Relaxed structures from a DFT study of SiCl2 adsorbed on bare α-Al2O3(0001)

They can include metastable forms and reference structures, such as a clean host or a free molecule. Learned potentials proposed many of the starting structures, and made any amorphous part.

A slab (Al56Cl2O84Si), relaxed in r2SCAN+rVV10 with the first 35 atoms held:
143
Lattice="12.5758 0 0 -6.2879 10.891 0 0 0 28" pbc="T T F"
Al 0.001 0 5
Al 8.085 1.556 5
Al 3.594 3.112 5
Al -0.897 4.668 5
Al 7.187 6.224 5
Al 2.696 7.78 5
Al -1.796 9.335 5
O 11.002 0.59 5.137
O 1.299 1.069 5.137
O 3.871 1.453 5.137
O 6.511 2.146 5.137
O 9.383 2.625 5.137
O -0.621 3.009 5.137
O 2.019 3.702 5.137
O 4.892 4.181 5.137
O 7.464 4.565 5.137
O -2.472 5.258 5.137
O 0.401 5.737 5.137
O 2.972 6.121 5.137
O 5.612 6.814 5.137
O -4.091 7.293 5.137
O -1.519 7.677 5.137
O 1.121 8.369 5.137
O 3.994 8.848 5.137
O 6.565 9.233 5.137
O -3.37 9.925 5.137
O -0.498 10.404 5.137
O 2.074 10.789 5.137
Al 5.391 1.038 6.002
Al 0.899 2.594 6.002
Al 8.984 4.149 6.002
Al 4.492 5.705 6.002
Al 0.001 7.261 6.002
Al -4.49 8.817 6.002
Al 3.594 10.373 6.002
Al 2.685 0.521 6.275
Al 10.783 2.077 6.288
Al 6.295 3.636 6.284
Al 1.795 5.191 6.287
Al -2.698 6.734 6.281
Al 5.39 8.297 6.287
Al 0.907 9.85 6.283
O 4.29 0.055 7.286
O 6.794 0.564 7.295
O 9.605 0.93 7.279
O -0.207 1.62 7.277
O 2.317 2.118 7.291
O 5.097 2.487 7.281
O 7.855 3.152 7.3
O 10.376 3.674 7.274
O 0.618 4.051 7.283
O 3.372 4.741 7.279
O 5.889 5.224 7.275
O 8.687 5.587 7.27
O -1.113 6.3 7.278
O 1.401 6.802 7.283
O 4.202 7.159 7.282
O 6.967 7.842 7.283
O -3.097 8.327 7.263
O -0.287 8.742 7.299
O 2.483 9.402 7.282
O 4.999 9.892 7.282
O -4.774 10.267 7.276
Al -1.828 9.298 8.148
Al 8.125 1.539 8.198
Al 3.59 3.153 8.18
Al -0.908 4.678 8.175
Al 7.185 6.209 8.178
Al 2.702 7.79 8.187
Al 6.284 10.888 8.172
Al 5.401 1.046 8.484
Al 0.882 2.619 8.611
Al 8.979 4.148 8.604
Al 4.493 5.722 8.603
Al 0.017 7.271 8.603
Al -4.517 8.779 8.607
Al 3.614 10.371 8.607
O 1.129 0.96 9.44
O -0.637 3.235 9.438
O 8.31 7.162 9.436
O -3.174 9.805 9.413
O 8.387 0.111 9.478
O 11.201 0.482 9.475
O 3.907 1.632 9.489
O 9.184 2.517 9.484
O 2.22 3.555 9.501
O 4.693 4.09 9.469
O 7.457 4.761 9.478
O -2.301 5.16 9.47
O 0.222 5.651 9.463
O 2.974 6.333 9.486
O 5.792 6.71 9.466
O -1.501 7.929 9.462
O 1.302 8.286 9.493
O 3.83 8.755 9.489
O 6.606 9.479 9.499
O 6.595 1.99 9.561
O -0.704 10.449 9.626
Al 2.674 0.48 10.191
Al 10.837 2.078 10.486
Al 6.276 3.666 10.52
Al 1.783 5.184 10.498
Al -2.717 6.755 10.486
Al 5.431 8.31 10.497
Al 0.954 9.855 10.55
Al -0.887 4.671 10.746
Al 0.046 0.019 10.789
Al 8.15 1.555 10.818
Al 3.566 3.135 10.796
Al 7.192 6.248 10.755
Al 2.718 7.777 10.77
Al -1.823 9.296 10.773
Al 5.487 1.05 11.096
O 4.044 0.071 11.582
O 7.002 0.448 11.626
O 9.668 1.131 11.643
O -0.315 1.562 11.567
O 5.089 2.659 11.576
O 7.705 3.096 11.623
O -2.009 3.567 11.619
O 0.633 4.23 11.563
O 6.06 5.136 11.633
O 8.704 5.811 11.625
O -1.295 6.211 11.603
O 1.572 6.688 11.632
O 4.234 7.367 11.636
O 6.826 7.783 11.561
O -2.977 8.256 11.581
O -0.292 8.922 11.636
O 2.415 1.94 11.72
O 3.194 4.645 11.656
O 2.348 9.305 11.654
O 5.225 9.802 11.653
O -4.621 10.477 11.724
Al 8.999 4.162 11.842
Al 4.492 5.715 11.866
Al -0.001 7.265 11.855
Al 3.648 10.369 11.872
Al 0.785 2.684 12.3
Al -4.5 8.696 12.307
Si 2.833 0.578 12.84
Cl 0.774 2.682 14.41
Cl -4.554 8.661 14.416

A slab (Al56Cl2O84Si), relaxed in r2SCAN+rVV10 with the first 35 atoms held:
143
Lattice="12.5758 0 0 -6.2879 10.891 0 0 0 28" pbc="T T F"
Al 0.001 0 5
Al 8.085 1.556 5
Al 3.594 3.112 5
Al -0.897 4.668 5
Al 7.187 6.224 5
Al 2.696 7.78 5
Al -1.796 9.335 5
O 11.002 0.59 5.137
O 1.299 1.069 5.137
O 3.871 1.453 5.137
O 6.511 2.146 5.137
O 9.383 2.625 5.137
O -0.621 3.009 5.137
O 2.019 3.702 5.137
O 4.892 4.181 5.137
O 7.464 4.565 5.137
O -2.472 5.258 5.137
O 0.401 5.737 5.137
O 2.972 6.121 5.137
O 5.612 6.814 5.137
O -4.091 7.293 5.137
O -1.519 7.677 5.137
O 1.121 8.369 5.137
O 3.994 8.848 5.137
O 6.565 9.233 5.137
O -3.37 9.925 5.137
O -0.498 10.404 5.137
O 2.074 10.789 5.137
Al 5.391 1.038 6.002
Al 0.899 2.594 6.002
Al 8.984 4.149 6.002
Al 4.492 5.705 6.002
Al 0.001 7.261 6.002
Al -4.49 8.817 6.002
Al 3.594 10.373 6.002
Al 2.701 0.518 6.286
Al 10.787 2.083 6.275
Al 6.284 3.638 6.281
Al 1.798 5.183 6.288
Al -2.695 6.744 6.287
Al 5.393 8.291 6.284
Al 0.891 9.849 6.283
O 4.293 0.055 7.283
O 6.817 0.546 7.299
O 9.581 0.927 7.285
O -0.222 1.604 7.291
O 2.302 2.109 7.283
O 5.115 2.483 7.278
O 7.862 3.188 7.263
O 10.382 3.67 7.276
O 0.609 4.038 7.277
O 3.384 4.737 7.274
O 5.886 5.243 7.269
O 8.698 5.606 7.283
O -1.118 6.285 7.282
O 1.394 6.777 7.279
O 4.193 7.181 7.3
O 6.97 7.848 7.275
O -3.086 8.341 7.282
O -0.285 8.709 7.282
O 2.482 9.394 7.295
O 4.997 9.902 7.281
O -4.765 10.269 7.278
Al 8.069 1.604 8.147
Al 3.608 3.116 8.175
Al -0.898 4.674 8.173
Al 7.176 6.233 8.178
Al 2.661 7.755 8.198
Al -1.79 9.325 8.187
Al -6.249 10.874 8.179
Al 3.597 10.359 8.484
Al 5.391 1.019 8.602
Al 0.93 2.595 8.611
Al 8.964 4.191 8.607
Al 4.494 5.71 8.604
Al -0.011 7.245 8.607
Al -4.477 8.808 8.602
O 9.182 2.515 9.412
O -0.63 3.212 9.44
O 2.222 3.603 9.437
O 7.438 4.782 9.436
O 11.139 0.469 9.487
O 1.072 0.968 9.501
O 3.886 1.651 9.462
O 6.72 2.004 9.461
O 4.722 4.081 9.47
O -2.279 5.1 9.499
O 0.207 5.618 9.475
O 2.979 6.347 9.484
O 5.785 6.721 9.477
O 8.305 7.189 9.466
O -1.519 7.866 9.489
O 1.293 8.24 9.477
O 6.586 9.45 9.469
O -3.188 9.818 9.485
O -0.66 10.289 9.493
O 8.504 0.054 9.626
O 3.816 8.853 9.561
Al 10.757 2.113 10.19
Al 2.701 0.533 10.497
Al 6.312 3.644 10.485
Al 1.772 5.135 10.486
Al -2.704 6.701 10.497
Al 5.427 8.292 10.52
Al 0.872 9.806 10.55
Al 3.591 3.101 10.745
Al 0.034 0.013 10.795
Al 8.065 1.599 10.772
Al -0.904 4.62 10.789
Al 7.205 6.208 10.754
Al 2.662 7.724 10.817
Al -1.809 9.318 10.77
Al 3.556 10.283 11.095
O 6.976 0.46 11.636
O 9.718 1.132 11.581
O 2.45 2.005 11.562
O 5.129 2.684 11.601
O 7.741 3.118 11.579
O 0.613 4.161 11.569
O 3.197 4.625 11.618
O 6.071 5.116 11.625
O 8.718 5.758 11.561
O 1.536 6.621 11.644
O 4.22 7.339 11.622
O 6.808 7.743 11.632
O -2.923 8.209 11.635
O 2.277 9.271 11.626
O 5.149 9.823 11.575
O -2.18 10.855 11.632
O -0.426 1.609 11.718
O 10.486 3.433 11.726
O -1.309 6.134 11.653
O -0.302 8.874 11.654
O -4.76 10.471 11.655
Al 4.496 5.685 11.841
Al 5.395 1.037 11.854
Al -0.029 7.216 11.871
Al -4.482 8.812 11.865
Al 1.034 2.646 12.299
Al 8.881 4.218 12.307
Si 10.762 1.927 12.839
Cl 1.043 2.648 14.409
Cl 8.863 4.279 14.416

A slab (Al56Cl2O84Si), relaxed in r2SCAN+rVV10 with the first 35 atoms held:
143
Lattice="12.5758 0 0 -6.2879 10.891 0 0 0 28" pbc="T T F"
Al 0.001 0 5
Al 8.085 1.556 5
Al 3.594 3.112 5
Al -0.897 4.668 5
Al 7.187 6.224 5
Al 2.696 7.78 5
Al -1.796 9.335 5
O 11.002 0.59 5.137
O 1.299 1.069 5.137
O 3.871 1.453 5.137
O 6.511 2.146 5.137
O 9.383 2.625 5.137
O -0.621 3.009 5.137
O 2.019 3.702 5.137
O 4.892 4.181 5.137
O 7.464 4.565 5.137
O -2.472 5.258 5.137
O 0.401 5.737 5.137
O 2.972 6.121 5.137
O 5.612 6.814 5.137
O -4.091 7.293 5.137
O -1.519 7.677 5.137
O 1.121 8.369 5.137
O 3.994 8.848 5.137
O 6.565 9.233 5.137
O -3.37 9.925 5.137
O -0.498 10.404 5.137
O 2.074 10.789 5.137
Al 5.391 1.038 6.002
Al 0.899 2.594 6.002
Al 8.984 4.149 6.002
Al 4.492 5.705 6.002
Al 0.001 7.261 6.002
Al -4.49 8.817 6.002
Al 3.594 10.373 6.002
Al 2.699 0.509 6.275
Al 10.773 2.077 6.284
Al 6.298 3.631 6.281
Al 1.797 5.196 6.283
Al -2.697 6.744 6.288
Al 5.387 8.294 6.286
Al 0.9 9.854 6.287
O 4.276 0.067 7.276
O 6.794 0.556 7.283
O 9.601 0.932 7.276
O -0.209 1.614 7.281
O 2.301 2.132 7.285
O 5.118 2.49 7.263
O 7.887 3.174 7.27
O 10.412 3.671 7.3
O 0.607 4.046 7.295
O 3.353 4.716 7.299
O 5.881 5.221 7.278
O 8.699 5.593 7.274
O -1.115 6.297 7.279
O 1.397 6.784 7.283
O 4.19 7.147 7.283
O 6.964 7.845 7.283
O -3.095 8.346 7.277
O -0.285 8.718 7.282
O 2.479 9.394 7.282
O 4.989 9.884 7.279
O -4.787 10.283 7.291
Al 3.643 3.103 8.147
Al 8.099 1.562 8.178
Al -0.902 4.71 8.198
Al 7.184 6.21 8.175
Al 2.684 7.781 8.187
Al -1.79 9.333 8.172
Al 6.255 10.868 8.18
Al 0.886 2.598 8.483
Al 5.437 1.034 8.606
Al 8.987 4.146 8.604
Al 4.476 5.714 8.602
Al -0.008 7.279 8.607
Al -4.505 8.789 8.611
Al 3.579 10.365 8.602
O 3.877 1.684 9.412
O 6.711 2.06 9.436
O 8.298 7.166 9.438
O -3.191 9.832 9.439
O 8.362 0.106 9.466
O 11.18 0.464 9.469
O 1.126 1.012 9.488
O 9.217 2.522 9.478
O 4.664 4.071 9.462
O 7.463 4.762 9.47
O -2.279 5.139 9.484
O 0.203 5.652 9.477
O 2.953 6.32 9.493
O 5.776 6.702 9.463
O -1.525 7.903 9.475
O 1.284 8.275 9.489
O 3.809 8.744 9.485
O 6.592 9.48 9.501
O -0.731 10.316 9.499
O -0.528 3.161 9.56
O 2.085 3.501 9.624
Al 2.74 0.52 10.189
Al 10.756 2.047 10.52
Al 6.29 3.604 10.485
Al 1.769 5.234 10.549
Al -2.726 6.79 10.487
Al 5.4 8.287 10.497
Al 0.868 9.884 10.497
Al 7.179 6.232 10.746
Al 8.063 1.548 10.755
Al 3.642 3.109 10.771
Al -0.929 4.725 10.817
Al 2.687 7.8 10.77
Al -1.834 9.365 10.789
Al 6.283 10.856 10.796
Al 0.84 2.671 11.095
O 6.916 0.464 11.561
O 9.591 1.124 11.633
O -0.355 1.522 11.575
O 2.41 1.911 11.581
O 5.119 2.63 11.579
O 7.684 3.077 11.626
O -2.041 3.568 11.622
O 0.604 4.284 11.625
O 3.199 4.622 11.635
O 6.049 5.108 11.602
O 8.696 5.812 11.619
O -1.321 6.252 11.644
O 4.203 7.353 11.632
O 6.8 7.769 11.562
O -2.991 8.281 11.569
O 2.284 9.319 11.635
O 4.019 0.095 11.725
O 1.549 6.716 11.654
O -0.321 8.959 11.653
O 5.161 9.779 11.655
O -4.681 10.457 11.719
Al 8.964 4.156 11.842
Al 4.489 5.702 11.854
Al -0.023 7.31 11.872
Al 3.585 10.368 11.866
Al 5.501 1.092 12.306
Al -4.513 8.674 12.299
Si 2.577 0.609 12.838
Cl 5.563 1.076 14.415
Cl -4.52 8.666 14.409

A slab (Al56Cl2O84Si), relaxed in r2SCAN+rVV10 with the first 35 atoms held:
143
Lattice="12.5758 0 0 -6.2879 10.891 0 0 0 28" pbc="T T F"
Al 0.001 0 5
Al 8.085 1.556 5
Al 3.594 3.112 5
Al -0.897 4.668 5
Al 7.187 6.224 5
Al 2.696 7.78 5
Al -1.796 9.335 5
O 11.002 0.59 5.137
O 1.299 1.069 5.137
O 3.871 1.453 5.137
O 6.511 2.146 5.137
O 9.383 2.625 5.137
O -0.621 3.009 5.137
O 2.019 3.702 5.137
O 4.892 4.181 5.137
O 7.464 4.565 5.137
O -2.472 5.258 5.137
O 0.401 5.737 5.137
O 2.972 6.121 5.137
O 5.612 6.814 5.137
O -4.091 7.293 5.137
O -1.519 7.677 5.137
O 1.121 8.369 5.137
O 3.994 8.848 5.137
O 6.565 9.233 5.137
O -3.37 9.925 5.137
O -0.498 10.404 5.137
O 2.074 10.789 5.137
Al 5.391 1.038 6.002
Al 0.899 2.594 6.002
Al 8.984 4.149 6.002
Al 4.492 5.705 6.002
Al 0.001 7.261 6.002
Al -4.49 8.817 6.002
Al 3.594 10.373 6.002
Al 2.704 0.515 6.283
Al 10.769 2.077 6.275
Al 6.292 3.633 6.288
Al 1.803 5.192 6.284
Al -2.696 6.747 6.286
Al 5.387 8.29 6.281
Al 0.898 9.852 6.286
O 4.28 0.067 7.283
O 6.795 0.557 7.282
O 9.598 0.932 7.276
O -0.202 1.61 7.285
O 2.303 2.12 7.295
O 5.114 2.486 7.279
O 7.878 3.176 7.278
O 10.401 3.673 7.291
O 0.605 4.043 7.281
O 3.364 4.708 7.3
O 5.885 5.23 7.274
O 8.702 5.606 7.283
O -1.12 6.297 7.279
O 1.397 6.779 7.276
O 4.196 7.143 7.27
O 6.972 7.856 7.278
O -3.091 8.358 7.283
O -0.289 8.715 7.282
O 2.475 9.397 7.283
O 4.987 9.883 7.263
O -4.778 10.298 7.299
Al 6.257 10.853 8.147
Al 8.08 1.553 8.172
Al 3.633 3.095 8.198
Al -0.901 4.709 8.179
Al 7.177 6.234 8.175
Al 2.693 7.765 8.178
Al -1.789 9.345 8.187
Al 0.91 2.602 8.483
Al 5.41 1.036 8.607
Al 8.966 4.175 8.611
Al 4.487 5.704 8.604
Al 0.002 7.277 8.602
Al -4.474 8.827 8.602
Al 3.568 10.334 8.606
O 11.198 0.47 9.412
O 9.213 2.516 9.44
O 7.448 4.79 9.438
O 3.819 8.718 9.436
O 8.402 0.144 9.499
O 3.896 1.667 9.477
O 6.71 2.038 9.475
O -0.584 3.188 9.487
O 4.693 4.073 9.484
O -2.271 5.112 9.501
O 0.202 5.646 9.469
O 2.966 6.317 9.478
O 5.783 6.716 9.47
O 8.306 7.207 9.463
O -1.518 7.889 9.485
O 1.301 8.265 9.466
O 6.583 9.485 9.461
O -3.189 9.842 9.493
O -0.662 10.31 9.489
O 1.093 1.112 9.624
O 2.104 3.546 9.56
Al 10.759 2.036 10.189
Al 2.751 0.519 10.549
Al 6.346 3.634 10.486
Al 1.785 5.221 10.52
Al -2.708 6.74 10.497
Al 5.367 8.311 10.485
Al 0.94 9.866 10.497
Al 7.198 6.227 10.745
Al 8.13 1.574 10.789
Al 3.659 3.111 10.817
Al -0.925 4.691 10.795
Al 2.7 7.803 10.754
Al -1.774 9.333 10.77
Al 6.262 10.851 10.771
Al 0.995 2.606 11.095
O -0.448 1.626 11.581
O 2.51 2.004 11.625
O 5.177 2.687 11.643
O 7.769 3.118 11.569
O 0.597 4.215 11.575
O 3.213 4.652 11.622
O 6.075 5.123 11.619
O 8.718 5.787 11.561
O 1.569 6.692 11.632
O 4.213 7.367 11.625
O 6.79 7.767 11.602
O -2.92 8.243 11.632
O -0.257 8.923 11.636
O 2.334 9.338 11.561
O 5.108 9.812 11.579
O -4.783 10.478 11.635
O 7.021 0.467 11.653
O 9.751 1.14 11.725
O 10.499 3.494 11.719
O -1.297 6.2 11.655
O -2.143 10.861 11.654
Al 4.507 5.718 11.841
Al 5.444 1.034 11.872
Al 0.001 7.271 11.865
Al -4.492 8.821 11.854
Al 8.871 4.241 12.298
Al 3.585 10.249 12.306
Si 10.917 2.133 12.839
Cl 8.869 4.255 14.408
Cl 3.54 10.202 14.415

A slab (Al56Cl2O84Si), relaxed in r2SCAN+rVV10 with the first 35 atoms held:
143
Lattice="12.5758 0 0 -6.2879 10.891 0 0 0 28" pbc="T T F"
Al 0.001 0 5
Al 8.085 1.556 5
Al 3.594 3.112 5
Al -0.897 4.668 5
Al 7.187 6.224 5
Al 2.696 7.78 5
Al -1.796 9.335 5
O 11.002 0.59 5.137
O 1.299 1.069 5.137
O 3.871 1.453 5.137
O 6.511 2.146 5.137
O 9.383 2.625 5.137
O -0.621 3.009 5.137
O 2.019 3.702 5.137
O 4.892 4.181 5.137
O 7.464 4.565 5.137
O -2.472 5.258 5.137
O 0.401 5.737 5.137
O 2.972 6.121 5.137
O 5.612 6.814 5.137
O -4.091 7.293 5.137
O -1.519 7.677 5.137
O 1.121 8.369 5.137
O 3.994 8.848 5.137
O 6.565 9.233 5.137
O -3.37 9.925 5.137
O -0.498 10.404 5.137
O 2.074 10.789 5.137
Al 5.391 1.038 6.002
Al 0.899 2.594 6.002
Al 8.984 4.149 6.002
Al 4.492 5.705 6.002
Al 0.001 7.261 6.002
Al -4.49 8.817 6.002
Al 3.594 10.373 6.002
Al 2.691 0.526 6.281
Al 10.78 2.071 6.288
Al 6.288 3.632 6.287
Al 1.799 5.179 6.284
Al -2.702 6.737 6.283
Al 5.396 8.298 6.286
Al 0.906 9.862 6.275
O 4.269 0.076 7.263
O 6.789 0.558 7.276
O 9.592 0.926 7.277
O -0.209 1.625 7.274
O 2.293 2.131 7.269
O 5.106 2.494 7.283
O 7.865 3.173 7.282
O 10.377 3.665 7.279
O 0.6 4.07 7.3
O 3.377 4.737 7.275
O 5.897 5.229 7.282
O 8.698 5.597 7.282
O -1.111 6.282 7.295
O 1.403 6.791 7.281
O 4.218 7.157 7.278
O 6.988 7.834 7.283
O -3.064 8.325 7.299
O -0.3 8.706 7.285
O 2.473 9.383 7.291
O 4.997 9.888 7.283
O -4.766 10.262 7.278
Al -1.812 9.383 8.146
Al 0.015 0.004 8.174
Al 8.085 1.562 8.172
Al 3.583 3.121 8.177
Al -0.932 4.643 8.198
Al 7.192 6.213 8.186
Al 2.733 7.763 8.179
Al 0.004 7.247 8.483
Al 5.37 1.08 8.606
Al 0.901 2.598 8.603
Al 8.972 4.133 8.607
Al 4.506 5.696 8.602
Al -4.49 8.798 8.602
Al 3.625 10.374 8.61
O 8.353 0.1 9.439
O 11.205 0.491 9.437
O 3.845 1.67 9.435
O -0.699 10.294 9.412
O 1.129 0.97 9.47
O 6.704 1.988 9.499
O 9.19 2.507 9.475
O -0.614 3.236 9.484
O 2.192 3.61 9.477
O 4.712 4.077 9.465
O 7.464 4.754 9.489
O -2.3 5.128 9.477
O 2.993 6.338 9.469
O 5.795 6.706 9.485
O 8.323 7.177 9.493
O 1.258 8.249 9.487
O 3.767 8.748 9.5
O 6.581 9.43 9.462
O -3.161 9.783 9.461
O 0.224 5.741 9.56
O -1.377 7.832 9.626
Al 0.876 9.892 10.19
Al 2.719 0.533 10.485
Al 10.755 2.023 10.486
Al 6.279 3.589 10.497
Al 1.834 5.18 10.519
Al -2.721 6.694 10.55
Al 5.396 8.312 10.497
Al 6.287 10.88 10.745
Al 8.079 1.508 10.789
Al 3.612 3.096 10.754
Al -0.931 4.612 10.817
Al 7.174 6.206 10.769
Al 2.729 7.792 10.794
Al -1.816 9.378 10.771
Al -0.037 7.172 11.095
O 4.148 0.007 11.578
O 9.596 1.049 11.568
O -0.396 1.513 11.618
O 2.478 2.004 11.625
O 5.125 2.646 11.561
O 10.519 3.509 11.644
O 0.627 4.227 11.622
O 3.215 4.632 11.632
O 6.06 5.098 11.635
O -1.315 6.16 11.626
O 1.556 6.712 11.574
O 6.803 7.743 11.632
O -2.905 8.239 11.635
O -0.163 8.911 11.581
O 5.145 9.784 11.561
O -4.752 10.464 11.601
O 6.893 0.322 11.724
O 7.674 3.022 11.653
O 8.681 5.762 11.654
O 4.223 7.36 11.654
O 2.269 9.388 11.718
Al 0.903 2.573 11.841
Al 8.954 4.104 11.87
Al 4.501 5.7 11.864
Al -4.486 8.816 11.853
Al 5.289 1.106 12.306
Al 3.729 10.425 12.298
Si 0.882 9.705 12.839
Cl 5.27 1.165 14.415
Cl 3.737 10.425 14.408
